Relaxed surfaces of MnTi2O5 (Cmcm)

Miller indices refer to the conventional cell with roughly a = 3.8 Å, b = 9.9 Å, c = 10.2 Å. A slab's termination, or an adsorbate's site, needn't be the most stable one. Unless it was free, the lattice is the bulk crystal's, which may come from another functional.

A (023) slab (16 Mn, 80 O and 32 Ti atoms), relaxed in r2SCAN:
128
Lattice="7.439 0 0 1.8582 17.9785 0 0 0 25.4794" pbc="T T F"
O 1.859 6.706 7.355
O 5.579 6.706 7.355
O 3.719 0.828 7.737
O 7.439 0.828 7.737
O 1.86 3.736 7.88
O 5.579 3.736 7.88
Mn 3.719 2.827 8.044
Mn 7.439 2.827 8.044
O 3.719 8.917 8.019
O 7.438 8.917 8.019
O 1.858 15.047 8.233
O 5.578 15.047 8.233
Ti 1.859 8.288 8.328
Ti 5.579 8.288 8.328
Ti 1.86 5.423 8.641
Ti 5.579 5.423 8.641
O 3.718 16.769 8.602
O 7.437 16.769 8.602
Ti 1.858 17.314 8.555
Ti 5.578 17.314 8.555
Ti 3.718 14.66 8.746
Ti 7.437 14.66 8.746
Mn 3.718 10.83 8.913
Mn 7.438 10.83 8.913
O 3.718 12.879 9.062
O 7.437 12.879 9.062
O 3.719 5.208 9.207
O 7.439 5.208 9.207
O 1.858 10.167 9.519
O 5.578 10.167 9.519
O 1.86 7.265 9.75
O 5.579 7.265 9.75
O 3.72 2.651 10.127
O 7.439 2.651 10.127
O 1.859 17.726 10.415
O 5.578 17.726 10.415
O 3.718 14.915 10.567
O 7.438 14.915 10.567
O 1.86 4.792 10.883
O 5.579 4.792 10.883
Mn 3.718 16.928 11.011
Mn 7.438 16.928 11.011
Ti 3.72 4.386 11.054
Ti 7.439 4.386 11.054
O 3.718 11.073 11.241
O 7.438 11.073 11.241
Ti 3.718 13.142 11.26
Ti 7.438 13.142 11.26
Ti 1.859 10.512 11.406
Ti 5.578 10.512 11.406
O 1.858 12.743 11.362
O 5.578 12.743 11.362
Ti 3.719 1.529 11.551
Ti 7.439 1.529 11.551
Mn 1.86 6.862 11.7
Mn 5.58 6.862 11.7
O 1.86 1.058 11.866
O 5.579 1.058 11.866
O 1.858 8.837 12.071
O 5.578 8.837 12.071
O 3.719 6.074 12.379
O 7.439 6.074 12.379
O 3.719 3.174 12.503
O 7.439 3.174 12.503
O 3.719 16.553 12.976
O 7.438 16.553 12.976
O 3.719 13.654 13.1
O 7.438 13.654 13.1
O 1.86 10.891 13.408
O 5.58 10.891 13.408
O 3.72 0.692 13.613
O 7.439 0.692 13.613
Mn 1.858 12.866 13.779
Mn 5.578 12.866 13.779
Ti 1.86 0.221 13.928
Ti 5.58 0.221 13.928
O 1.86 6.985 14.118
O 5.58 6.985 14.118
Ti 1.86 9.215 14.073
Ti 5.579 9.215 14.073
Ti 3.72 6.586 14.22
Ti 7.439 6.586 14.22
O 3.72 8.655 14.238
O 7.439 8.655 14.238
Ti 3.718 15.341 14.425
Ti 7.438 15.341 14.425
Mn 3.72 2.8 14.469
Mn 7.439 2.8 14.469
O 1.859 14.936 14.596
O 5.578 14.936 14.596
O 3.72 4.813 14.913
O 7.439 4.813 14.913
O 1.86 2.002 15.065
O 5.579 2.002 15.065
O 3.718 17.077 15.353
O 7.438 17.077 15.353
O 1.859 12.462 15.729
O 5.578 12.462 15.729
O 1.86 9.561 15.96
O 5.58 9.561 15.96
O 3.719 14.52 16.273
O 7.438 14.52 16.273
O 3.72 6.848 16.418
O 7.44 6.848 16.418
Mn 3.72 8.898 16.566
Mn 7.439 8.898 16.566
Ti 3.72 5.067 16.733
Ti 7.44 5.067 16.733
Ti 1.859 14.305 16.839
Ti 5.578 14.305 16.839
Ti 1.86 2.414 16.924
Ti 5.58 2.414 16.924
O 3.72 2.959 16.878
O 7.44 2.959 16.878
O 1.86 4.681 17.247
O 5.58 4.681 17.247
Ti 1.859 11.439 17.152
Ti 5.579 11.439 17.152
Mn 3.719 16.901 17.435
Mn 7.438 16.901 17.435
O 3.719 10.811 17.46
O 7.439 10.811 17.46
O 1.859 15.992 17.6
O 5.578 15.992 17.6
O 1.86 0.921 17.742
O 5.58 0.921 17.742
O 1.859 13.022 18.124
O 5.579 13.022 18.124

A (110) slab (8 Mn, 40 O and 16 Ti atoms), relaxed in r2SCAN:
64
Lattice="5.2702 0 0 0 10.2173 0 0 0 27.3253" pbc="T T F"
O 4.012 0.503 7.41
O 4.012 4.606 7.41
O 3.072 7.663 7.621
Mn 3.046 2.554 7.754
O 1.631 1.102 8.003
O 1.631 4.007 8.003
Ti 2.625 5.846 8.084
Ti 2.625 9.48 8.084
O 0.865 6.22 8.611
O 0.865 9.106 8.611
Ti 0.04 0.652 8.741
Ti 0.04 4.456 8.741
O 4.647 2.554 9.103
Mn 4.863 7.663 9.157
O 3.585 5.842 9.6
O 3.585 9.484 9.6
O 0.222 0.565 10.782
O 0.222 4.544 10.782
Mn 4.369 2.554 11.17
O 4.56 7.663 11.254
Ti 3.86 5.8 11.553
Ti 3.86 9.527 11.553
O 3.02 1.121 11.687
O 3.02 3.988 11.687
O 2.213 6.237 12.162
O 2.213 9.089 12.162
Ti 1.368 0.68 12.302
Ti 1.368 4.429 12.302
O 0.708 2.554 12.589
Mn 0.879 7.663 12.65
O 5 5.707 13.047
O 5 9.619 13.047
O 1.565 0.599 14.278
O 1.565 4.51 14.278
Mn 0.415 2.554 14.675
O 0.587 7.663 14.736
Ti 5.196 5.788 15.024
Ti 5.196 9.538 15.024
O 4.351 1.129 15.163
O 4.351 3.98 15.163
O 3.545 6.23 15.638
O 3.545 9.096 15.638
Ti 2.705 0.691 15.772
Ti 2.705 4.418 15.772
O 2.004 2.554 16.071
Mn 2.195 7.663 16.155
O 1.072 5.673 16.543
O 1.072 9.653 16.543
O 2.979 0.733 17.725
O 2.979 4.375 17.725
Mn 1.702 2.554 18.168
O 1.918 7.663 18.222
Ti 1.254 5.761 18.584
Ti 1.254 9.565 18.584
O 0.429 1.112 18.714
O 0.429 3.997 18.714
Ti 3.939 0.737 19.241
Ti 3.939 4.371 19.241
O 4.933 6.21 19.322
O 4.933 9.116 19.322
Mn 3.518 7.663 19.572
O 3.493 2.554 19.704
O 2.552 5.611 19.915
O 2.552 9.715 19.915

A (011) slab (12 Mn, 60 O and 24 Ti atoms), relaxed in r2SCAN:
96
Lattice="7.439 0 0 -3.7205 14.2004 0 0 0 25.2687" pbc="T T F"
O -0.001 11.164 7.128
O 3.718 11.164 7.128
Ti -1.861 10.958 7.67
Ti 1.859 10.958 7.67
O 0 3.167 8.004
O 3.72 3.167 8.004
O 1.859 5.421 8.199
O 5.579 5.421 8.198
O -1.861 9.389 8.461
O 1.859 9.389 8.461
Ti 0 4.9 8.644
Ti 3.72 4.901 8.644
Mn -1.861 7.413 8.723
Mn 1.859 7.413 8.723
O 0.001 0.395 9.085
O 3.72 0.395 9.085
O -1.861 11.8 9.313
O 1.859 11.8 9.313
Ti 0 2.199 9.537
Ti 3.72 2.199 9.537
O -0.001 6.936 9.453
O 3.719 6.936 9.454
Mn -1.86 13.872 9.479
Mn 1.859 13.872 9.479
O 1.86 2.068 10.102
O 5.58 2.068 10.102
O 0 4.188 10.248
O 3.721 4.188 10.248
Ti -1.861 10.272 10.491
Ti 1.859 10.271 10.491
O -0.001 9.89 10.672
O 3.719 9.89 10.672
O -1.86 8.234 10.94
O 1.859 8.234 10.939
Ti -0.001 7.722 11.212
Ti 3.719 7.722 11.212
O -1.86 13.981 11.514
O 1.859 13.98 11.514
O 0.001 2.013 11.845
O 3.72 2.014 11.845
Ti 1.861 1.604 12.116
Ti 5.58 1.604 12.116
O -0.001 6.203 12.196
O 3.718 6.203 12.196
O -1.861 11.147 12.167
O 1.859 11.147 12.167
Mn 0.002 4.185 12.254
Mn 3.721 4.185 12.254
Mn -0.002 10.518 13.015
Mn 3.718 10.518 13.015
O 1.861 3.556 13.102
O 5.58 3.556 13.102
O 0.001 8.5 13.073
O 3.721 8.5 13.073
Ti -1.861 13.099 13.152
Ti 1.859 13.099 13.153
O -0.001 12.689 13.424
O 3.719 12.69 13.424
O 1.86 0.723 13.755
O 5.58 0.722 13.755
Ti 0.001 6.981 14.057
Ti 3.72 6.981 14.057
O 1.861 6.469 14.329
O 5.58 6.469 14.329
O 0.001 4.813 14.596
O 3.72 4.813 14.596
Ti 1.861 4.431 14.777
Ti 5.58 4.431 14.777
O -0.002 10.515 15.021
O 3.719 10.515 15.021
O -1.86 12.635 15.166
O 1.859 12.635 15.166
Ti -0.001 12.504 15.732
Ti 3.719 12.504 15.732
Mn 1.86 0.831 15.789
Mn 5.58 0.831 15.79
O 0.001 7.767 15.815
O 3.721 7.767 15.815
O 1.861 2.903 15.956
O 5.581 2.903 15.956
O 0 0.108 16.183
O 3.72 0.108 16.183
Mn -1.859 7.29 16.546
Mn 1.861 7.29 16.546
Ti 0 9.802 16.624
Ti 3.72 9.802 16.624
O 1.861 5.314 16.807
O 5.581 5.314 16.807
O -1.859 9.282 17.071
O 1.86 9.282 17.07
O 0 11.536 17.265
O 3.72 11.536 17.265
Ti 1.861 3.745 17.599
Ti 5.581 3.745 17.599
O 0.001 3.539 18.141
O 3.721 3.539 18.141

A (021) slab (12 Mn, 60 O and 24 Ti atoms), relaxed in r2SCAN:
96
Lattice="7.439 0 0 -1.8603 11.345 0 0 0 27.8573" pbc="T T F"
O 0.001 7.992 7.348
O 3.72 7.992 7.348
Mn 0 6.051 7.87
Mn 3.719 6.051 7.87
O 0.001 3.972 8.047
O 3.72 3.972 8.047
O 1.86 1.745 8.497
O 5.58 1.745 8.497
Ti 1.861 3.605 8.628
Ti 5.58 3.605 8.628
O 1.86 5.765 8.777
O 5.579 5.765 8.777
Ti 0 8.886 8.817
Ti 3.72 8.886 8.817
O 1.86 8.932 9.248
O 5.58 8.932 9.248
O 0 7.323 9.947
O 3.72 7.323 9.947
O 0 10.663 10.091
O 3.72 10.663 10.091
Ti 1.86 1.241 10.233
Ti 5.58 1.241 10.233
Ti 1.86 6.941 10.323
Ti 5.579 6.941 10.323
O 1.862 3.319 10.368
O 5.581 3.319 10.368
O 0.001 1.153 10.825
O 3.721 1.153 10.825
Mn 1.859 10.194 11.074
Mn 5.579 10.194 11.074
O 1.859 5.802 11.676
O 5.578 5.802 11.676
O 1.861 8.27 11.83
O 5.581 8.27 11.83
Mn 1.86 3.882 12.302
Mn 5.58 3.882 12.302
O 1.861 1.636 12.51
O 5.58 1.636 12.51
Ti 0.001 1.448 13.015
Ti 3.721 1.448 13.015
O 1.86 10.838 13.026
O 5.58 10.838 13.026
O 0 3.485 13.195
O 3.72 3.485 13.195
Ti 1.861 7.134 13.232
Ti 5.58 7.134 13.232
O 0.001 6.799 13.615
O 3.72 6.799 13.615
O 1.861 5.175 14.242
O 5.58 5.175 14.242
Ti 0.001 4.84 14.625
Ti 3.72 4.84 14.625
O 1.861 8.489 14.662
O 5.581 8.489 14.662
O 0.001 1.136 14.831
O 3.721 1.136 14.831
Ti 1.86 10.526 14.843
Ti 5.58 10.526 14.843
O 0.001 10.338 15.347
O 3.72 10.338 15.347
Mn 0.001 8.092 15.555
Mn 3.721 8.092 15.555
O 0 3.704 16.028
O 3.72 3.704 16.028
O 0.002 6.172 16.182
O 3.722 6.172 16.182
Mn 0.002 1.78 16.783
Mn 3.722 1.78 16.783
O 1.86 10.821 17.033
O 5.58 10.821 17.033
Ti 0.002 5.033 17.534
Ti 3.721 5.033 17.534
O 0 8.655 17.489
O 3.719 8.655 17.489
Ti 0.001 10.733 17.624
Ti 3.72 10.733 17.624
O 1.861 1.311 17.766
O 5.58 1.311 17.766
O 1.861 4.651 17.91
O 5.58 4.651 17.91
O 0.001 3.042 18.61
O 3.721 3.042 18.61
Ti 1.861 3.088 19.04
Ti 5.581 3.088 19.04
O 0.002 6.209 19.08
O 3.721 6.209 19.08
Ti 0 8.369 19.229
Ti 3.72 8.369 19.229
O 0.001 10.229 19.36
O 3.721 10.229 19.36
O 1.861 8.002 19.811
O 5.58 8.002 19.811
Mn 1.861 5.923 19.987
Mn 5.581 5.923 19.987
O 1.86 3.982 20.509
O 5.58 3.982 20.509

A (001) slab (4 Mn, 20 O and 8 Ti atoms), relaxed in r2SCAN with the first 12 atoms held:
32
Lattice="5.2702 0 0 2.6258 6.9602 0 0 0 23.4918" pbc="T T F"
O 2.373 1.092 10.504
O 3.686 4.573 10.504
Ti 2.533 3.02 10.587
Ti 3.846 6.5 10.587
O 4.847 0.16 11.033
O 6.159 3.641 11.033
Mn 3.51 0.665 12.459
O 3.218 2.762 12.459
Mn 4.823 4.145 12.459
O 4.531 6.243 12.459
O 4.847 0.16 13.884
O 6.159 3.641 13.884
O 3.178 0.789 7.5
Mn 3.229 2.758 7.489
O 4.491 4.269 7.5
Mn 4.542 6.238 7.489
O 1.732 3.321 8.722
O 3.045 6.801 8.722
Ti 4.047 0.461 9.207
Ti 5.36 3.941 9.207
O 4.241 2.376 9.365
O 5.554 5.856 9.365
O 2.365 1.096 14.425
O 3.678 4.576 14.425
Ti 2.589 2.999 14.489
Ti 3.901 6.479 14.489
Ti 4.11 0.438 15.52
Ti 5.423 3.918 15.52
O 4.227 2.382 15.66
O 5.539 5.862 15.66
O 1.698 3.335 16.151
O 3.011 6.815 16.151

A (111) slab (16 Mn, 80 O and 32 Ti atoms), relaxed in r2SCAN:
128
Lattice="10.5397 0 0 3.9576 10.7938 0 0 0 27.4864" pbc="T T F"
O 5.216 10.676 6.976
O 10.486 10.676 6.976
Mn 2.539 1.193 7.56
Mn 7.809 1.192 7.56
O 3.904 3.706 7.665
O 9.174 3.706 7.665
O 1.469 2.744 8.082
O 6.739 2.744 8.082
O 7.99 8.847 8.058
O 13.26 8.847 8.058
Ti 3.892 10.285 8.062
Ti 9.162 10.285 8.062
O 4.288 1.085 8.506
O 9.558 1.085 8.505
Ti 2.518 4.417 8.735
Ti 7.787 4.417 8.735
Ti 5.117 3.063 8.892
Ti 10.387 3.063 8.892
O 3.032 6.207 9.03
O 8.302 6.207 9.03
O 5.982 4.689 9.342
O 11.252 4.689 9.342
Ti 7.782 7.962 9.65
Ti 13.051 7.962 9.65
O 4.538 9.93 9.703
O 9.807 9.93 9.703
O 6.06 7.539 10.024
O 11.33 7.539 10.024
O 3.479 3.778 10.114
O 8.749 3.778 10.114
Mn 4.773 5.994 10.229
Mn 10.043 5.994 10.229
Mn 4.397 0.406 10.765
Mn 9.667 0.406 10.765
O 5.466 2.286 10.782
O 10.735 2.286 10.782
O 7.16 9.596 10.761
O 12.43 9.596 10.761
Ti 5.481 9.084 11.145
Ti 10.751 9.084 11.144
O 3.736 7.69 11.209
O 9.006 7.69 11.209
O 2.997 1.552 11.616
O 8.267 1.552 11.616
Ti 3.794 3.338 11.972
Ti 9.064 3.338 11.972
O 4.703 10.732 12.09
O 9.973 10.732 12.09
O 4.483 5.243 12.192
O 9.753 5.243 12.192
Ti 1.313 1.793 12.269
Ti 6.583 1.793 12.269
O 2.167 3.595 12.67
O 7.437 3.595 12.67
O 5.552 8.335 12.924
O 10.822 8.335 12.924
Ti 3.835 6.969 13.025
Ti 9.104 6.969 13.025
O 4.993 2.758 13.29
O 10.263 2.758 13.29
Mn 6.099 4.841 13.479
Mn 11.368 4.841 13.479
O 7.458 6.334 13.472
O 12.728 6.334 13.472
O 8.331 8.521 14.015
O 13.601 8.521 14.015
Mn 4.42 10.013 14.007
Mn 9.69 10.013 14.007
O 1.569 1.303 14.196
O 6.839 1.303 14.196
Ti 6.684 7.886 14.461
Ti 11.954 7.886 14.461
O 4.967 6.52 14.563
O 10.237 6.52 14.563
O 4.394 0.466 14.817
O 9.664 0.466 14.817
Ti 5.248 2.267 15.218
Ti 10.518 2.267 15.218
O 6.036 9.611 15.294
O 11.306 9.611 15.294
O 5.816 4.123 15.397
O 11.085 4.123 15.397
Ti 2.767 0.722 15.514
Ti 8.037 0.722 15.514
O 3.564 2.508 15.871
O 8.834 2.508 15.871
Ti 5.038 5.771 16.342
Ti 10.308 5.771 16.342
O 6.783 7.164 16.277
O 12.053 7.164 16.277
O 1.096 1.775 16.704
O 6.366 1.775 16.704
Mn 2.164 3.655 16.722
Mn 7.434 3.655 16.722
O 3.358 5.258 16.725
O 8.628 5.258 16.725
Mn 5.746 8.861 17.258
Mn 11.016 8.861 17.258
O 3.083 0.282 17.372
O 8.352 0.282 17.372
O 4.459 7.316 17.462
O 9.729 7.316 17.462
O 5.981 4.925 17.783
O 11.251 4.925 17.783
Ti 2.737 6.892 17.837
Ti 8.007 6.892 17.837
O 4.537 10.165 18.144
O 9.807 10.165 18.144
O 7.487 8.648 18.456
O 12.757 8.648 18.456
Ti 1.444 0.998 18.594
Ti 6.714 0.998 18.594
Ti 8.001 10.438 18.751
Ti 13.271 10.438 18.751
O 2.273 2.976 18.981
O 7.543 2.976 18.981
O 5.092 1.316 19.405
O 10.362 1.317 19.405
Ti 6.627 4.569 19.424
Ti 11.897 4.569 19.424
O 2.529 6.007 19.428
O 7.798 6.007 19.428
O 2.657 0.355 19.822
O 7.927 0.355 19.822
Mn 4.022 2.868 19.927
Mn 9.292 2.868 19.927
O 5.303 4.179 20.511
O 10.573 4.179 20.511

A (041) slab (20 Mn, 100 O and 40 Ti atoms), relaxed in r2SCAN:
160
Lattice="7.439 0 0 -1.8603 21.0212 0 0 0 29.017" pbc="T T F"
Mn 1.859 17.835 7.584
Mn 5.579 17.835 7.584
O 1.861 15.76 8.023
O 5.58 15.76 8.023
O 0 17.734 8.06
O 3.719 17.735 8.06
Ti 0.001 15.586 8.594
Ti 3.72 15.586 8.594
O 1.86 19.545 8.838
O 5.58 19.545 8.838
O 0.001 8.783 8.955
O 3.72 8.783 8.955
O 0 13.767 8.955
O 3.72 13.766 8.956
Ti 0 19.474 9.429
Ti 3.72 19.474 9.429
Mn 0 7.012 9.867
Mn 3.72 7.012 9.867
Ti 0 9.925 10.247
Ti 3.72 9.925 10.247
O 0.001 15.794 10.347
O 3.721 15.794 10.347
O 0.001 5.035 10.47
O 3.72 5.035 10.47
O 0 20.986 10.499
O 3.72 20.986 10.499
O 1.86 10.022 10.668
O 5.58 10.022 10.668
O 1.86 6.909 10.837
O 5.579 6.909 10.837
Ti 0 13.771 10.761
Ti 3.72 13.771 10.761
O 0.001 18.578 10.955
O 3.72 18.578 10.954
Ti 1.861 4.828 11.116
Ti 5.581 4.828 11.116
O 0 11.867 11.081
O 3.72 11.867 11.082
O 1.86 13.814 11.339
O 5.58 13.814 11.339
O 1.86 2.989 11.351
O 5.58 2.989 11.351
O 0 8.627 11.679
O 3.72 8.627 11.679
Mn 0 16.865 12.048
Mn 3.719 16.865 12.048
Ti 1.859 8.357 12.144
Ti 5.579 8.357 12.144
Mn 1.859 11.644 12.143
Mn 5.579 11.644 12.143
Ti 0 20.254 12.134
Ti 3.72 20.254 12.133
O 1.86 20.023 12.627
O 5.58 20.023 12.627
O 0.001 14.707 12.828
O 3.72 14.707 12.828
O 1.862 4.875 12.899
O 5.581 4.875 12.899
O 1.86 16.668 13.014
O 5.579 16.667 13.014
Ti 1.86 2.874 13.138
Ti 5.579 2.874 13.138
O 1.86 0.87 13.307
O 5.58 0.87 13.307
O 1.861 9.953 13.331
O 5.581 9.953 13.331
Ti 1.861 14.653 13.353
Ti 5.58 14.653 13.353
O 0.001 18.572 13.6
O 3.72 18.571 13.6
O 0.001 2.823 13.709
O 3.72 2.823 13.709
O 1.858 7.526 13.713
O 5.578 7.526 13.713
O 1.86 12.733 13.836
O 5.58 12.733 13.836
Ti 1.86 18.34 14.062
Ti 5.58 18.34 14.062
Mn 0 0.662 14.276
Mn 3.719 0.662 14.276
Mn 1.862 5.8 14.741
Mn 5.581 5.8 14.741
Ti 1.86 9.143 14.955
Ti 5.58 9.143 14.955
O 1.86 14.75 15.181
O 5.58 14.75 15.181
O 1.861 3.639 15.308
O 5.58 3.639 15.308
O 1.862 19.958 15.304
O 5.582 19.958 15.304
O 0 8.912 15.417
O 3.72 8.912 15.417
O 0.001 5.592 15.71
O 3.72 5.592 15.71
Ti 1.86 12.83 15.664
Ti 5.579 12.83 15.664
O 1.859 17.53 15.686
O 5.579 17.53 15.686
Ti 0.001 3.588 15.879
Ti 3.721 3.588 15.879
O 1.861 10.816 16.003
O 5.58 10.816 16.003
O 0 1.587 16.118
O 3.719 1.587 16.118
O 0.001 12.776 16.189
O 3.72 12.776 16.189
O 1.86 7.461 16.39
O 5.58 7.461 16.39
Ti 0.001 7.229 16.883
Ti 3.72 7.229 16.884
Mn 1.861 15.84 16.874
Mn 5.581 15.84 16.874
Ti 1.861 19.127 16.873
Ti 5.581 19.127 16.873
Mn 0.001 10.618 16.969
Mn 3.721 10.618 16.969
O 0.001 18.857 17.338
O 3.72 18.857 17.338
O 0.001 3.473 17.666
O 3.721 3.473 17.666
O 1.86 13.669 17.678
O 5.58 13.669 17.678
Ti 0 1.634 17.901
Ti 3.72 1.634 17.901
O 0.001 15.617 17.936
O 3.72 15.617 17.935
O 0 8.905 18.062
O 3.72 8.905 18.063
O 1.861 20.575 18.18
O 5.58 20.575 18.18
Ti 0.001 13.712 18.256
Ti 3.72 13.712 18.256
O 1.86 17.462 18.349
O 5.58 17.462 18.349
O 1.86 1.428 18.547
O 5.58 1.428 18.547
O 0.001 6.498 18.518
O 3.72 6.498 18.518
O 0 11.689 18.67
O 3.719 11.689 18.67
Ti 0.001 17.558 18.77
Ti 3.72 17.558 18.77
Mn 0.001 20.472 19.15
Mn 3.72 20.472 19.15
Ti 0.001 8.009 19.588
Ti 3.72 8.009 19.588
O 0.001 13.717 20.062
O 3.72 13.717 20.061
O 0 18.7 20.062
O 3.72 18.7 20.062
O 1.86 7.939 20.179
O 5.58 7.939 20.179
Ti 0.001 11.897 20.423
Ti 3.72 11.898 20.423
O 0.001 9.749 20.957
O 3.721 9.748 20.957
O 1.86 11.724 20.994
O 5.58 11.724 20.994
Mn 1.861 9.648 21.433
Mn 5.581 9.648 21.433

A (152) slab (16 Mn, 80 O and 32 Ti atoms), relaxed in r2SCAN:
128
Lattice="10.5257 0 0 -3.9535 10.7953 0 0 0 29.5719" pbc="T T F"
O -2.908 8.033 7.503
O 0.694 2.716 8.111
Mn 8.118 6.219 8.131
O -0.1 6.196 8.195
O -0.584 9.322 8.445
O 8.51 4.162 8.452
Ti -0.167 4.292 8.508
Ti -2.436 9.099 8.784
O 4.205 7.448 9.172
Ti 0.061 7.712 9.366
O 1.514 0.189 9.648
O 3.137 2.267 9.58
Mn 3.69 0.158 9.806
O 7.674 1.746 9.843
Ti 1.328 2.165 9.782
Mn 4.848 5.621 9.79
O 6.935 5.753 9.769
Ti 7.283 3.564 9.875
O -1.704 7.621 9.904
O 6.557 8.806 10.001
O 5.426 3.603 10.078
O 0.443 4.095 10.129
Ti 4.705 8.49 10.456
O 0.658 9.237 10.596
O 0.975 6.828 10.683
O -0.125 1.703 11.144
Ti 7.317 7.099 11.095
Ti 4.002 2.996 11.276
Ti 8.516 1.513 11.443
O 8.086 3.544 11.448
O 3.646 5.052 11.399
O 4.84 10.375 11.412
O 4.454 1.068 11.47
Mn 1.546 5.057 11.502
O 5.442 7.081 11.542
Mn -3.511 10.393 11.478
O 3.203 8.275 11.645
O 2.1 2.858 11.754
Ti 1.316 8.297 11.98
O -2.775 8.64 12.318
O 8.134 6.197 12.385
Ti 3.942 6.518 12.727
O 7.117 1.203 12.802
O 4.81 2.932 12.962
Ti 5.23 1.035 13.131
Ti 0.716 2.443 13.05
O 0.376 4.439 13.144
Mn 8.81 4.432 13.098
O 2.109 6.494 13.104
O 1.138 0.51 13.198
O -0.107 7.741 13.18
O 1.631 9.83 13.209
Mn 3.765 9.825 13.189
O 9.353 2.243 13.425
Ti -1.956 7.742 13.653
O 4.42 8.044 13.939
O 4.796 5.614 14.02
Ti 0.683 6.004 14.324
O 3.84 0.651 14.474
Ti 7.961 1.878 14.739
O 1.545 2.394 14.688
Mn 5.461 3.832 14.668
O 7.595 3.892 14.718
O -1.167 5.989 14.74
Ti 1.948 0.48 14.833
O 7.123 7.164 14.832
O -1.64 9.261 14.854
Mn 0.495 9.321 14.904
O 4.411 10.759 14.884
O 6.069 1.707 15.098
Ti 5.273 7.149 15.248
O 1.535 5.109 15.633
O 1.16 7.539 15.552
Ti 7.912 5.411 15.919
O 0.556 0.115 16.147
Ti 4.68 1.322 16.441
O 8.771 1.848 16.374
Mn 2.191 3.328 16.383
O 4.325 3.323 16.362
O 6.063 5.412 16.392
O 5.58 8.714 16.428
O 3.847 6.659 16.468
Mn -2.855 8.721 16.474
Ti 5.239 10.71 16.522
O 1.146 10.221 16.61
O 2.792 1.155 16.77
Ti 2.014 6.635 16.845
O -2.179 6.956 17.187
O 8.731 4.513 17.254
Ti 4.64 4.857 17.591
O 3.855 10.295 17.818
O 2.753 4.878 17.927
O 0.514 6.072 18.03
Ti 1.393 0.845 18.129
O 5.455 1.29 18.101
Mn 9.467 2.76 18.094
Mn 4.41 8.096 18.07
O -2.13 9.609 18.124
O 1.116 2.778 18.16
O 2.31 8.101 18.173
Ti 1.954 10.157 18.296
O 10.034 0.655 18.428
Ti -1.361 6.054 18.477
O 4.981 6.325 18.889
O 5.298 3.916 18.976
Ti 1.251 4.663 19.116
O 5.513 9.058 19.443
O 0.53 9.55 19.494
O -0.601 4.347 19.571
O 2.235 0.611 19.729
O 7.66 5.532 19.668
Ti -1.327 9.589 19.697
Ti 8.581 0.192 19.789
Mn 6.22 2.199 19.766
O -0.979 7.4 19.803
Mn 1.108 7.532 19.782
O 8.395 2.168 19.924
O 6.772 0.09 19.992
Ti 5.895 5.441 20.206
O 1.751 5.705 20.4
Ti 8.392 4.054 20.788
O 6.54 3.831 21.127
Ti 6.123 8.861 21.063
O -2.555 8.991 21.12
Mn -2.162 6.934 21.441
O 6.056 6.957 21.377
O 5.262 10.437 21.461
O -1.662 5.12 22.069
